Relaxed structures: P-3m1 BaMg2As2(10-11) on I-42d CuInSe2(101)

3 cells of BaMg2As2(10-11) on 3 of CuInSe2(101), with [01-1-1] along [1-3-1]; the film is strained by +0.4% and −3.2% in the plane and +0.7% along its normal. The learned potential PET-MAD placed the film on the substrate, for up to three pairs of terminations. DFT then relaxed up to 6 Å on each side of the interface, with the rest of the substrate held and the rest of the film rigid, and the same atoms of each slab alone.

The interface (42 As, 21 Ba, 30 Cu, 30 In, 42 Mg and 60 Se atoms), relaxed in r2SCAN+rVV10:
225
Lattice="8.6791 6.4874 0 -8.6791 6.4874 0 0 0 64" pbc="T T F"
Se -4.401 5.8 7.465
Se 1.385 5.8 7.465
Se 7.171 5.8 7.465
Se -1.185 3.359 8.633
Se -4.078 9.846 8.633
Se 1.708 9.846 8.633
In -5.349 7.661 8.841
In 0.437 7.661 8.841
In 6.223 7.661 8.841
In -2.87 5.156 9.407
In 2.916 5.156 9.407
In 0.023 11.643 9.407
Se -7.359 7.267 10.368
Se -1.573 7.267 10.368
Se 4.214 7.267 10.368
Cu -0.144 2.715 10.69
Cu -3.037 9.202 10.69
Cu 2.749 9.202 10.69
Se -4.494 4.567 11.402
Se 1.292 4.567 11.402
Se -1.601 11.055 11.402
Cu -5.768 6.517 12.031
Cu 0.018 6.517 12.031
Cu 5.804 6.517 12.031
Se -1.458 1.921 12.559
Se -4.351 8.408 12.559
Se 1.434 8.408 12.559
In -2.893 3.944 13.354
In 2.893 3.944 13.354
In 0 10.431 13.354
Se -7.058 5.888 14.001
Se -1.272 5.888 14.001
Se 4.514 5.888 14.001
In 0 1.345 14.648
In -2.893 7.833 14.648
In 2.893 7.833 14.648
Se -4.34 3.368 15.452
Se 1.446 3.368 15.452
Se -1.446 9.855 15.452
Cu -5.786 5.234 15.943
Cu 0 5.234 15.943
Cu 5.786 5.234 15.943
Se -4.514 7.178 16.59
Se 1.272 7.178 16.59
Se 7.058 7.178 16.59
Cu -2.893 2.635 17.238
Cu 2.893 2.635 17.238
Cu 0 9.123 17.238
Se -1.447 4.502 17.729
Se 4.34 4.502 17.729
Se 1.446 10.989 17.729
In 0 0.037 18.532
In -2.893 6.524 18.532
In 2.893 6.524 18.532
Se 1.621 1.981 19.18
Se -1.272 8.469 19.18
Se 4.514 8.469 19.18
In 0 3.926 19.827
In -2.893 10.413 19.827
In 2.893 10.413 19.827
Se -4.34 5.948 20.631
Se 1.447 5.948 20.631
Se 7.233 5.948 20.631
Cu -5.786 7.814 21.122
Cu 0 7.814 21.122
Cu 5.786 7.814 21.122
Se -1.621 3.271 21.769
Se 4.165 3.271 21.769
Se 1.272 9.759 21.769
Cu -2.893 5.216 22.417
Cu 2.893 5.216 22.417
Cu 0 11.703 22.417
Se -7.233 7.082 22.908
Se -1.446 7.082 22.908
Se 4.339 7.082 22.908
In 0 2.617 23.711
In -2.893 9.104 23.711
In 2.893 9.104 23.711
Se -4.165 4.561 24.359
Se 1.621 4.561 24.359
Se -1.272 11.049 24.359
In -5.786 6.506 25.006
In 0 6.506 25.006
In 5.786 6.506 25.006
Se -1.446 2.041 25.81
Se -4.339 8.528 25.81
Se 1.447 8.528 25.81
Cu -2.893 3.907 26.301
Cu 2.893 3.907 26.301
Cu 0 10.395 26.301
Se -7.407 5.852 26.948
Se -1.621 5.852 26.948
Se 4.165 5.851 26.948
Cu -0.002 1.301 27.592
Cu -2.894 7.785 27.581
Cu 2.919 7.817 27.589
Se 1.44 3.182 28.023
Se -1.486 9.68 28.038
Se 4.367 9.675 28.1
In -5.83 5.146 28.924
In -0.016 5.156 28.879
In 5.795 5.218 28.906
Se -4.225 7.134 29.469
Se 1.564 7.132 29.466
Se 7.377 7.185 29.524
In 2.946 2.718 30.099
In -0.129 9.032 30.166
In -2.926 2.627 30.268
Cu -8.295 6.64 31.04
Cu -2.563 6.613 30.995
Cu 3.239 6.67 31.033
Se 1.387 11.01 31.049
Se -1.341 4.605 31.081
Se 4.467 4.644 31.124
Se 1.533 1.915 32.036
Se -1.562 8.357 32.17
Se 4.172 8.496 32.171
Cu 0.488 4.1 32.55
Cu 1.974 9.299 32.673
Cu -2.651 10.415 32.878
Mg -0.251 6.648 33.943
Mg 0.026 10.874 34.202
Mg -0.017 2.165 34.347
As 1.214 4.541 34.742
Ba -4.985 8.652 34.701
Ba -4.791 4.362 34.834
Ba 3.865 6.585 34.759
As 1.256 8.659 34.812
As -7.397 6.479 34.928
As -2.525 6.563 35.249
As -2.443 10.88 35.162
As -2.373 2.227 35.338
Mg -1.176 4.461 36.089
Mg 7.557 6.555 36.148
Mg -1.194 8.673 36.063
Mg 1.743 4.417 37.45
Mg -6.915 6.527 37.499
Mg 1.798 8.731 37.465
As -5.581 4.385 38.246
As 3.086 6.554 38.2
As -5.618 8.732 38.188
Ba 5.515 4.385 38.46
Ba -3.155 6.562 38.479
Ba 5.558 8.72 38.49
As -0.625 4.407 38.704
As 8.022 6.529 38.749
As -0.627 8.724 38.658
Mg 0.683 2.229 39.484
Mg 0.683 6.554 39.484
Mg 0.683 10.879 39.484
Mg -5.154 4.396 40.926
Mg 3.525 6.559 40.926
Mg -5.154 8.721 40.926
As 4.83 4.394 41.744
As -3.849 6.557 41.744
As 4.83 8.719 41.744
Ba -1.366 4.392 41.946
Ba 7.313 6.554 41.946
Ba -1.366 8.717 41.946
As 1.118 2.228 42.15
As 1.118 6.553 42.15
As 1.118 10.878 42.15
Mg 2.422 4.391 42.969
Mg -6.257 6.554 42.969
Mg 2.422 8.716 42.969
Mg 5.264 4.396 44.411
Mg -3.415 6.559 44.411
Mg 5.264 8.721 44.411
As -2.109 4.394 45.228
As 6.57 6.557 45.228
As -2.109 8.719 45.228
Ba 0.374 2.229 45.43
Ba 0.374 6.554 45.43
Ba 0.374 10.879 45.43
As 2.857 4.391 45.634
As -5.822 6.553 45.634
As 2.857 8.716 45.634
Mg -4.518 4.391 46.453
Mg 4.161 6.554 46.453
Mg -4.518 8.716 46.453
Mg -1.675 4.396 47.895
Mg 7.003 6.559 47.895
Mg -1.675 8.721 47.895
As -0.37 2.232 48.713
As -0.37 6.557 48.713
As -0.37 10.882 48.713
Ba 2.113 4.392 48.915
Ba -6.566 6.554 48.915
Ba 2.113 8.717 48.915
As -4.082 4.391 49.119
As 4.597 6.553 49.119
As -4.082 8.716 49.119
Mg -2.778 2.229 49.938
Mg -2.778 6.554 49.938
Mg -2.778 10.879 49.938
Mg 0.064 2.234 51.38
Mg 0.064 6.559 51.38
Mg 0.064 10.884 51.38
As 1.38 4.396 52.145
As -7.299 6.558 52.145
As 1.38 8.721 52.145
Ba -4.808 4.394 52.382
Ba 3.871 6.557 52.382
Ba -4.808 8.719 52.382
As -2.329 2.232 52.648
As -2.329 6.557 52.648
As -2.329 10.882 52.648
Mg -1 4.395 53.436
Mg 7.679 6.558 53.436
Mg -1 8.72 53.436
Mg 1.913 4.397 54.755
Mg -6.766 6.56 54.755
Mg 1.913 8.722 54.755
As -5.504 4.396 55.637
As 3.175 6.559 55.637
As -5.504 8.721 55.637
Ba 5.596 4.397 55.964
Ba -3.083 6.56 55.964
Ba 5.596 8.722 55.964
As -0.557 4.397 56.102
As 8.122 6.559 56.102
As -0.557 8.722 56.102
Mg 0.756 2.236 56.556
Mg 0.756 6.561 56.556
Mg 0.756 10.886 56.556

The strained slab of P-3m1 BaMg2As2(10-11) alone (42 As, 21 Ba and 42 Mg atoms), relaxed in r2SCAN+rVV10:
105
Lattice="8.6791 6.4874 0 -8.6791 6.4874 0 0 0 35.84" pbc="T T F"
Mg -0.023 2.227 6.82
Mg -0.023 6.552 6.819
Mg -0.023 10.877 6.819
As 1.295 4.39 7.245
As -7.384 6.552 7.245
As 1.295 8.715 7.245
Ba -4.878 4.39 7.401
Ba 3.801 6.552 7.401
Ba -4.878 8.714 7.399
As -2.448 2.227 7.706
As -2.448 6.552 7.705
As -2.448 10.877 7.705
Mg -1.182 4.39 8.583
Mg 7.497 6.552 8.583
Mg -1.182 8.715 8.583
Mg 1.738 4.39 9.916
Mg -6.941 6.553 9.916
Mg 1.737 8.715 9.916
As -5.613 4.39 10.708
As 3.066 6.553 10.708
As -5.613 8.715 10.708
Ba 5.536 4.39 10.969
Ba -3.143 6.553 10.968
Ba 5.537 8.715 10.969
As -0.646 4.39 11.199
As 8.033 6.552 11.199
As -0.646 8.715 11.199
Mg 0.671 2.227 11.975
Mg 0.671 6.552 11.975
Mg 0.671 10.877 11.975
Mg -5.166 4.395 13.416
Mg 3.513 6.557 13.416
Mg -5.166 8.719 13.416
As 4.819 4.392 14.234
As -3.86 6.555 14.234
As 4.819 8.717 14.234
Ba -1.377 4.39 14.436
Ba 7.302 6.552 14.436
Ba -1.377 8.715 14.436
As 1.107 2.226 14.64
As 1.107 6.551 14.64
As 1.107 10.876 14.64
Mg 2.411 4.389 15.459
Mg -6.268 6.552 15.459
Mg 2.411 8.714 15.459
Mg 5.253 4.394 16.901
Mg -3.426 6.557 16.901
Mg 5.253 8.719 16.901
As -2.12 4.392 17.718
As 6.559 6.555 17.718
As -2.12 8.717 17.718
Ba 0.362 2.228 17.921
Ba 0.362 6.552 17.921
Ba 0.362 10.877 17.921
As 2.846 4.389 18.124
As -5.833 6.551 18.124
As 2.846 8.714 18.124
Mg -4.529 4.389 18.944
Mg 4.15 6.552 18.944
Mg -4.529 8.714 18.944
Mg -1.687 4.394 20.385
Mg 6.992 6.557 20.385
Mg -1.687 8.719 20.385
As -0.381 2.23 21.203
As -0.381 6.555 21.203
As -0.381 10.88 21.203
Ba 2.102 4.39 21.405
Ba -6.577 6.552 21.405
Ba 2.102 8.715 21.405
As -4.093 4.389 21.609
As 4.585 6.551 21.609
As -4.093 8.714 21.609
Mg -2.789 2.227 22.428
Mg -2.789 6.552 22.428
Mg -2.789 10.877 22.428
Mg 0.053 2.232 23.87
Mg 0.053 6.557 23.87
Mg 0.053 10.882 23.87
As 1.369 4.394 24.636
As -7.311 6.557 24.636
As 1.369 8.719 24.636
Ba -4.819 4.393 24.872
Ba 3.86 6.555 24.872
Ba -4.819 8.717 24.872
As -2.34 2.23 25.138
As -2.34 6.555 25.138
As -2.34 10.88 25.138
Mg -1.012 4.394 25.927
Mg 7.668 6.556 25.927
Mg -1.012 8.719 25.927
Mg 1.902 4.395 27.245
Mg -6.777 6.558 27.245
Mg 1.902 8.72 27.245
As -5.515 4.394 28.127
As 3.164 6.557 28.127
As -5.515 8.719 28.127
Ba 5.585 4.395 28.455
Ba -3.094 6.558 28.455
Ba 5.585 8.72 28.455
As -0.568 4.395 28.592
As 8.111 6.558 28.592
As -0.568 8.72 28.592
Mg 0.745 2.235 29.046
Mg 0.745 6.56 29.046
Mg 0.745 10.885 29.046

The interface (42 As, 21 Ba, 30 Cu, 30 In, 42 Mg and 60 Se atoms), relaxed in r2SCAN+rVV10:
225
Lattice="8.6791 6.4874 0 -8.6791 6.4874 0 0 0 64" pbc="T T F"
Se 1.609 2.059 7.423
Se -1.284 8.546 7.423
Se 4.502 8.546 7.423
Cu 0.001 0.68 8.197
Cu -2.892 7.167 8.197
Cu 2.894 7.167 8.197
Cu 0.295 3.376 8.792
Cu -2.598 9.863 8.792
Cu 3.188 9.863 8.792
Se -4.482 5.729 8.971
Se 1.304 5.729 8.971
Se 7.09 5.729 8.971
In -5.903 7.874 9.615
In -0.117 7.874 9.615
In 5.669 7.874 9.615
Se -1.355 3.284 10.43
Se -4.248 9.772 10.43
Se 1.538 9.772 10.43
In -2.915 5.309 11.019
In 2.871 5.309 11.019
In -0.022 11.796 11.019
Se -7.224 7.289 11.821
Se -1.438 7.289 11.821
Se 4.348 7.289 11.821
Cu 0 2.654 12.313
Cu -2.893 9.141 12.313
Cu 2.893 9.141 12.313
Se -4.514 4.598 12.96
Se 1.272 4.598 12.96
Se -1.621 11.085 12.96
Cu -5.786 6.542 13.608
Cu 0 6.542 13.608
Cu 5.786 6.542 13.608
Se -1.446 1.922 14.099
Se -4.34 8.409 14.099
Se 1.446 8.409 14.099
In -2.893 3.944 14.902
In 2.893 3.944 14.902
In 0 10.431 14.902
Se -7.058 5.888 15.55
Se -1.272 5.888 15.55
Se 4.514 5.888 15.55
In 0 1.345 16.197
In -2.893 7.833 16.197
In 2.893 7.833 16.197
Se -4.34 3.368 17.001
Se 1.446 3.368 17.001
Se -1.446 9.855 17.001
Cu -5.786 5.234 17.492
Cu 0 5.234 17.492
Cu 5.786 5.234 17.492
Se -4.514 7.178 18.139
Se 1.272 7.178 18.139
Se 7.058 7.178 18.139
Cu -2.893 2.635 18.787
Cu 2.893 2.635 18.787
Cu 0 9.123 18.787
Se -1.447 4.502 19.278
Se 4.34 4.502 19.278
Se 1.446 10.989 19.278
In 0 0.037 20.081
In -2.893 6.524 20.081
In 2.893 6.524 20.081
Se 1.621 1.981 20.729
Se -1.272 8.469 20.729
Se 4.514 8.469 20.729
In 0 3.926 21.376
In -2.893 10.413 21.376
In 2.893 10.413 21.376
Se -4.34 5.948 22.18
Se 1.447 5.948 22.18
Se 7.233 5.948 22.18
Cu -5.786 7.814 22.671
Cu 0 7.814 22.671
Cu 5.786 7.814 22.671
Se -1.621 3.271 23.318
Se 4.165 3.271 23.318
Se 1.272 9.759 23.318
Cu -2.893 5.216 23.965
Cu 2.893 5.216 23.965
Cu 0 11.703 23.965
Se -7.233 7.082 24.456
Se -1.446 7.082 24.456
Se 4.339 7.082 24.456
In 0 2.617 25.26
In -2.893 9.104 25.26
In 2.893 9.104 25.26
Se -4.165 4.561 25.908
Se 1.621 4.561 25.908
Se -1.272 11.049 25.908
In -5.786 6.506 26.555
In 0 6.506 26.555
In 5.786 6.506 26.555
Se -4.403 8.548 27.342
Se -1.425 2.024 27.37
Se 1.475 8.512 27.367
Cu -2.931 3.847 27.89
Cu 2.868 3.957 27.928
Cu 0.001 10.371 27.898
Se -1.706 5.886 28.387
Se -7.353 5.821 28.517
Se 4.147 5.939 28.478
Cu 0.018 1.284 29.157
Cu -3.192 7.636 29.231
Cu 2.857 7.882 29.295
Se -1.721 9.592 29.423
Se 1.48 3.109 29.728
Se 4.434 9.634 29.79
In 0.092 5.265 30.156
In 5.867 5.282 30.341
In -5.623 5.286 30.454
In 0.549 9.317 30.569
Se 1.624 7.072 31.203
Se 7.56 7.086 31.161
Se -4.249 7.266 31.336
In -2.594 2.63 31.895
In 2.687 2.667 32.105
Se -1.554 4.96 32.069
Se 4.288 4.748 32.266
Se 1.482 10.904 32.336
Mg -3.603 5.053 34.135
Mg 4.868 6.771 34.13
Mg -3.432 9.357 34.12
Ba 0.166 0.394 34.502
As -2.527 2.594 34.606
Ba 0.135 4.947 34.826
As 2.602 2.68 34.871
As -2.295 7.164 34.907
Ba 0.27 9.207 34.908
As 6.444 4.911 35.058
As -5.956 4.944 35.325
As 2.587 6.98 35.345
Mg 3.869 9.164 36.048
Mg -4.695 7.088 36.066
Mg 3.974 4.894 36.16
Mg -1.865 2.683 37.509
Mg -1.852 7.091 37.493
Mg -1.802 11.363 37.583
As -0.568 4.868 38.209
As -0.533 0.576 38.266
As -0.507 9.202 38.32
Ba 1.872 2.707 38.486
Ba 1.919 7.037 38.523
Ba 1.937 11.387 38.481
As -4.281 7.081 38.722
As 4.44 9.201 38.689
As 4.391 4.844 38.759
Mg -2.942 4.88 39.516
Mg 5.737 7.042 39.516
Mg -2.942 9.205 39.516
Mg -0.1 0.56 40.957
Mg -0.1 4.885 40.957
Mg -0.1 9.21 40.957
As 1.206 2.72 41.775
As 1.206 7.045 41.775
As 1.206 11.37 41.775
Ba 3.689 4.88 41.977
Ba -4.99 7.043 41.977
Ba 3.689 9.205 41.977
As -2.506 4.879 42.181
As 6.173 7.042 42.181
As -2.506 9.204 42.181
Mg -1.202 2.717 43
Mg -1.202 7.042 43
Mg -1.202 11.367 43
Mg 1.64 2.723 44.442
Mg 1.64 7.047 44.442
Mg 1.64 11.372 44.442
As 2.945 4.883 45.259
As -5.734 7.045 45.259
As 2.945 9.208 45.259
Ba -3.251 4.88 45.462
Ba 5.428 7.043 45.462
Ba -3.251 9.205 45.462
As -0.767 2.717 45.665
As -0.767 7.042 45.665
As -0.767 11.367 45.665
Mg 0.537 0.555 46.484
Mg 0.537 4.88 46.484
Mg 0.537 9.205 46.484
Mg 3.379 4.885 47.926
Mg -5.3 7.047 47.926
Mg 3.379 9.21 47.926
As -3.994 4.883 48.744
As 4.685 7.045 48.744
As -3.994 9.208 48.744
Ba -1.511 2.718 48.946
Ba -1.511 7.043 48.946
Ba -1.511 11.368 48.946
As 0.972 4.879 49.15
As -7.707 7.042 49.15
As 0.972 9.204 49.15
Mg 2.277 2.717 49.969
Mg -6.402 4.88 49.969
Mg 2.277 7.042 49.969
Mg -3.56 4.885 51.411
Mg 5.119 7.047 51.411
Mg -3.561 9.21 51.411
As -2.245 2.722 52.177
As 6.434 4.885 52.177
As -2.245 7.047 52.177
Ba 0.246 0.558 52.413
Ba 0.246 4.883 52.413
Ba 0.246 9.208 52.413
As 2.725 2.721 52.679
As -5.954 4.883 52.679
As 2.725 7.046 52.679
Mg 4.054 4.884 53.467
Mg -4.625 7.047 53.467
Mg 4.054 9.209 53.467
Mg -1.711 2.723 54.786
Mg -1.711 7.048 54.786
Mg -1.712 11.373 54.786
As -0.449 0.56 55.668
As -0.449 4.885 55.668
As -0.449 9.21 55.668
Ba 1.972 2.723 55.995
Ba 1.972 7.048 55.995
Ba 1.972 11.373 55.995
As 4.498 4.886 56.133
As -4.181 7.048 56.133
As 4.498 9.211 56.133
Mg -2.868 4.888 56.587
Mg 5.811 7.05 56.587
Mg -2.868 9.213 56.587
